Relaxed surfaces of YNi4Ge2 (Pnma)

Miller indices refer to the conventional cell with roughly a = 10.9 Å, b = 4.0 Å, c = 8.7 Å. A slab's termination, or an adsorbate's site, needn't be the most stable one. Unless it was free, the lattice is the bulk crystal's, which may come from another functional.

A (101) slab (16 Ge, 32 Ni and 8 Y atoms), relaxed in r2SCAN with the first 20 atoms held:
56
Lattice="4.0241 0 0 0 14.191 0 0 0 28.8857" pbc="T T F"
Ge 1.006 8.977 12.35
Ni 1.006 2.195 12.638
Ni 3.018 4.951 12.891
Y 3.018 11.116 12.939
Ni 1.006 13.597 12.858
Ni 1.006 6.621 13.014
Ge 3.018 0.926 13.083
Ni 3.018 8.219 13.46
Ge 1.006 4.227 13.915
Ni 3.018 2.954 14.382
Ni 3.018 13.283 14.504
Ni 1.006 9.707 14.645
Ge 1.006 12.106 14.937
Y 1.006 0.942 15.301
Y 3.018 5.9 15.39
Ge 3.018 8.927 15.753
Ni 3.018 11.326 16.046
Ni 1.006 7.75 16.187
Ni 1.006 3.888 16.308
Ge 3.018 2.615 16.775
Ge 1.006 6.851 8.072
Ni 1.006 4.553 8.181
Y 1.006 9.804 8.292
Y 3.018 0.253 8.706
Ge 3.018 3.402 8.71
Ni 3.018 8.039 8.669
Ni 1.006 2.282 9.14
Ni 3.018 5.774 9.131
Ge 3.018 11.53 9.81
Ni 1.006 12.772 10
Ni 1.006 7.566 10.335
Ni 1.006 10.554 10.73
Ge 1.006 0.725 10.808
Ni 3.018 9.076 10.841
Ni 3.018 2.137 10.913
Y 1.006 4.526 10.876
Ni 3.018 13.58 11.302
Ge 3.018 6.742 11.428
Ni 1.006 12.925 17.201
Ge 1.006 5.926 17.55
Ni 3.018 0.445 17.75
Ni 3.018 7.37 17.863
Y 1.006 9.819 17.875
Ni 3.018 4.595 17.993
Ni 1.006 2.284 18.157
Ge 3.018 12.091 18.211
Ge 1.006 0.267 19.362
Ni 1.006 4.645 19.497
Ni 1.006 7.258 19.522
Ni 1.006 12.031 19.726
Y 3.018 2.524 19.955
Ge 3.018 5.969 20.043
Ni 3.018 13.446 20.024
Ni 3.018 8.414 20.243
Ni 3.018 10.795 20.193
Ge 1.006 9.551 20.774

A (101) slab (16 Ge, 32 Ni and 8 Y atoms), relaxed in r2SCAN:
56
Lattice="4.0241 0 0 0 14.191 0 0 0 28.1446" pbc="T T F"
Ge 1.006 8.748 7.783
Ge 3.018 0.87 8.193
Ni 1.006 2.099 8.2
Ni 3.018 5.379 8.28
Y 3.018 10.917 8.265
Ni 1.006 13.766 8.345
Ni 1.006 6.682 8.832
Ni 3.018 8.077 8.896
Ge 1.006 4.278 9.029
Ni 3.018 3.021 9.618
Ni 3.018 13.23 9.733
Ni 1.006 9.733 9.991
Ge 1.006 12.079 10.159
Y 1.006 0.929 10.594
Y 3.018 5.792 10.761
Ge 3.018 8.927 11.096
Ni 3.018 11.319 11.342
Ni 1.006 7.716 11.432
Ni 1.006 3.855 11.567
Ge 3.018 2.626 12.047
Ni 1.006 12.811 12.492
Ge 1.006 5.913 12.92
Ni 3.018 0.223 12.966
Ni 1.006 1.868 13.086
Ni 3.018 7.448 13.138
Y 1.006 9.926 13.064
Ni 3.018 4.626 13.379
Ge 3.018 12.078 13.641
Ge 1.006 0.023 14.504
Ni 1.006 7.474 14.766
Ni 1.006 4.653 15.006
Y 3.018 2.175 15.081
Ni 3.018 10.232 15.058
Ge 3.018 6.187 15.225
Ni 1.006 11.877 15.179
Ni 3.018 13.48 15.653
Ge 1.006 9.475 16.098
Ni 3.018 8.246 16.577
Ni 3.018 4.384 16.712
Ni 1.006 0.781 16.803
Ge 1.006 3.174 17.048
Y 1.006 6.308 17.384
Y 3.018 11.171 17.55
Ge 3.018 0.022 17.985
Ni 3.018 2.368 18.153
Ni 1.006 13.061 18.411
Ni 1.006 9.08 18.527
Ge 3.018 7.823 19.115
Ni 1.006 4.023 19.248
Ni 3.018 5.418 19.313
Ni 3.018 12.526 19.799
Y 1.006 1.183 19.88
Ni 1.006 6.721 19.864
Ni 3.018 10.001 19.944
Ge 1.006 11.231 19.951
Ge 3.018 3.352 20.362

A (102) slab (24 Ge, 48 Ni and 12 Y atoms), relaxed in r2SCAN:
84
Lattice="4.0241 0 0 0 24.1179 0 0 0 27.157" pbc="T T F"
Y 1.006 22.652 7.689
Ni 1.006 1.688 8.236
Ni 1.006 17.498 8.25
Ge 3.018 0.568 8.442
Y 3.018 8.701 8.498
Ge 3.018 18.743 8.492
Ge 3.018 5.539 8.685
Ni 1.006 19.956 8.763
Ni 3.018 2.951 8.947
Ni 1.006 4.25 8.852
Ni 1.006 13 9.09
Ni 3.018 16.435 9.227
Ni 1.006 6.622 9.31
Ge 3.018 11.804 9.337
Ni 1.006 10.539 9.416
Ni 3.018 22.57 9.446
Ge 1.006 15.274 9.475
Ni 1.006 24.034 10.199
Ni 3.018 14.156 10.323
Ge 1.006 2.412 10.375
Ge 1.006 21.586 10.414
Ni 3.018 20.208 10.506
Ge 1.006 8.588 10.616
Ni 3.018 7.146 10.73
Y 1.006 17.937 10.792
Ni 3.018 1.301 11.065
Ni 3.018 9.946 11.112
Y 3.018 4.362 11.412
Y 1.006 12.265 11.643
Ni 1.006 15.235 11.959
Ni 1.006 6.765 12.205
Y 3.018 22.802 12.194
Ni 1.006 20.52 12.521
Ge 3.018 19.138 12.63
Ni 1.006 2.554 12.702
Ni 1.006 9.545 12.805
Ge 3.018 14.239 12.797
Ge 3.018 8.215 12.863
Ni 3.018 16.658 12.963
Ge 3.018 1.451 13.482
Ni 1.006 18.241 13.528
Ni 1.006 0.203 13.59
Ni 3.018 5.985 13.567
Ni 3.018 12.065 13.629
Ge 1.006 4.737 13.675
Ni 1.006 13.648 14.194
Ge 1.006 22.091 14.294
Ge 1.006 16.067 14.36
Ni 3.018 20.761 14.352
Ni 3.018 3.634 14.455
Ge 1.006 11.168 14.528
Ni 3.018 9.786 14.636
Y 1.006 7.504 14.963
Ni 3.018 23.541 14.952
Ni 3.018 15.071 15.198
Y 3.018 18.041 15.514
Y 1.006 1.826 15.745
Ni 1.006 20.36 16.045
Ni 1.006 4.886 16.092
Y 3.018 12.369 16.365
Ni 1.006 23.16 16.427
Ge 3.018 21.718 16.541
Ge 3.018 8.72 16.743
Ni 1.006 10.098 16.651
Ge 3.018 3.776 16.782
Ni 1.006 16.15 16.834
Ni 3.018 6.272 16.958
Ni 1.006 7.736 17.711
Ge 3.018 15.032 17.682
Ni 3.018 19.767 17.741
Ge 1.006 18.502 17.82
Ni 3.018 23.684 17.847
Ni 1.006 13.871 17.93
Ni 3.018 17.306 18.067
Ni 1.006 3.237 18.21
Ni 3.018 1.938 18.305
Ni 3.018 10.35 18.394
Ge 1.006 0.649 18.472
Ge 1.006 5.62 18.715
Ge 1.006 11.563 18.665
Y 1.006 21.605 18.659
Ni 3.018 4.5 18.921
Ni 3.018 12.808 18.907
Y 3.018 7.654 19.468

A (001) slab (16 Ge, 32 Ni and 8 Y atoms), relaxed in r2SCAN:
56
Lattice="4.0241 0 0 0 11.2589 0 0 0 32.7724" pbc="T T F"
Ni 1.006 4.089 7.98
Ni 3.018 2.782 8.165
Ge 1.006 1.478 8.363
Ge 3.018 5.161 8.652
Y 1.006 9.596 9.194
Ni 3.018 0.696 9.321
Ni 1.006 6.28 9.277
Y 1.006 3.589 10.474
Ni 3.018 8.201 10.644
Ni 1.006 0.624 10.79
Ni 3.018 5.739 11.045
Ge 3.018 10.474 11.153
Ge 1.006 7.118 11.4
Ni 3.018 1.55 12.021
Ni 1.006 9.477 12.144
Ge 3.018 4.052 12.691
Ni 1.006 2.818 13.005
Ni 1.006 5.345 13.09
Ge 1.006 0.486 13.164
Y 3.018 7.55 13.511
Ni 3.018 10.514 13.568
Y 3.018 1.982 14.856
Ni 3.018 4.954 14.954
Ni 1.006 8.573 15.239
Ge 1.006 6.232 15.352
Ni 1.006 11.062 15.433
Ge 3.018 9.688 15.769
Ni 1.006 3.97 16.354
Ni 3.018 7.288 16.418
Ge 1.006 1.571 17.003
Ni 3.018 0.197 17.339
Ge 3.018 5.027 17.42
Ni 3.018 2.686 17.533
Ni 1.006 6.305 17.819
Y 1.006 9.277 17.916
Ni 1.006 0.745 19.204
Y 1.006 3.709 19.261
Ge 3.018 10.773 19.608
Ni 3.018 5.914 19.682
Ni 3.018 8.441 19.767
Ge 1.006 7.207 20.081
Ni 3.018 1.782 20.629
Ni 1.006 9.709 20.751
Ge 3.018 4.141 21.372
Ge 1.006 0.785 21.619
Ni 1.006 5.52 21.727
Ni 3.018 10.635 21.983
Ni 1.006 3.058 22.128
Y 3.018 7.67 22.298
Ni 3.018 4.979 23.495
Ni 1.006 10.563 23.451
Y 3.018 1.663 23.578
Ge 1.006 6.098 24.12
Ge 3.018 9.78 24.409
Ni 1.006 8.477 24.608
Ni 3.018 7.17 24.792

A (201) slab (24 Ge, 48 Ni and 12 Y atoms), relaxed in r2SCAN with the first 32 atoms held:
84
Lattice="4.0241 0 0 0 20.6215 0 0 0 29.5382" pbc="T T F"
Y 3.018 14.24 12.301
Ge 3.018 9.685 12.366
Y 1.006 7.472 12.521
Ge 1.006 12.027 12.456
Ni 3.018 16.804 13.056
Ni 1.006 1.306 13.164
Y 1.006 18.813 13.193
Ni 3.018 5.158 13.422
Ge 1.006 3.65 13.716
Ni 3.018 11.68 13.754
Ni 1.006 10.025 13.865
Ge 1.006 15.838 13.856
Ge 3.018 0.26 14.027
Ni 3.018 8.409 14.304
Ni 1.006 13.478 14.377
Ni 3.018 2.602 14.557
Ni 1.006 5.726 14.981
Ni 3.018 15.47 15.161
Ni 1.006 20.54 15.234
Ge 1.006 8.067 15.511
Ge 3.018 13.11 15.682
Ni 3.018 18.924 15.673
Ge 3.018 4.677 15.822
Ni 1.006 17.268 15.784
Ni 1.006 3.169 16.116
Y 3.018 10.135 16.345
Ni 3.018 7.021 16.374
Ni 1.006 12.145 16.483
Y 3.018 0.855 17.017
Ge 3.018 16.922 17.083
Y 1.006 14.709 17.238
Ge 1.006 19.264 17.172
Y 0.977 20.239 7.777
Ge 2.916 2.718 8.333
Y 1.007 11.605 8.289
Ge 1.001 17.217 8.699
Ni 3.013 18.558 8.823
Ge 1.004 8.746 9.037
Ni 0.889 2.059 9.064
Ni 3.018 10.059 9.216
Ge 3.018 13.721 9.198
Ni 1.005 14.968 9.274
Ni 2.972 0.467 9.402
Ni 1.595 4.29 9.544
Ni 3.016 16.184 9.745
Ni 0.995 6.628 9.929
Ni 1.014 19.117 10.268
Ni 1.009 12.98 10.405
Ni 3.026 8.125 10.474
Ge 3.016 5.767 10.838
Ge 0.991 0.702 10.89
Ni 1.011 10.08 10.986
Ni 3.021 11.65 11.001
Ge 3.024 18.061 11.147
Ni 1.008 16.612 11.332
Y 3.026 2.844 11.474
Ni 3.01 20.344 11.748
Ni 0.973 4.917 11.782
Ni 2.985 3.41 17.756
Ni 0.998 8.605 17.79
Y 1.014 5.483 18.064
Ni 3.02 12.337 18.206
Ge 1.012 10.888 18.392
Ni 1.009 17.298 18.537
Ge 3.003 7.625 18.648
Ni 3.023 18.869 18.552
Ge 1.004 2.561 18.701
Ni 1.014 0.203 19.064
Ni 3.021 15.969 19.133
Ni 3.026 9.832 19.271
Ni 3.007 1.699 19.609
Ni 1.004 12.765 19.793
Ni 3.607 4.037 19.994
Ni 0.96 7.86 20.137
Ni 3.017 13.98 20.265
Ge 1.006 15.228 20.34
Ni 1.005 18.89 20.323
Ni 2.901 6.269 20.474
Ge 3.016 20.203 20.501
Ni 1.001 10.391 20.715
Ge 3.013 11.731 20.839
Ge 0.904 5.609 21.206
Y 3.019 17.343 21.25
Y 2.989 8.71 21.761
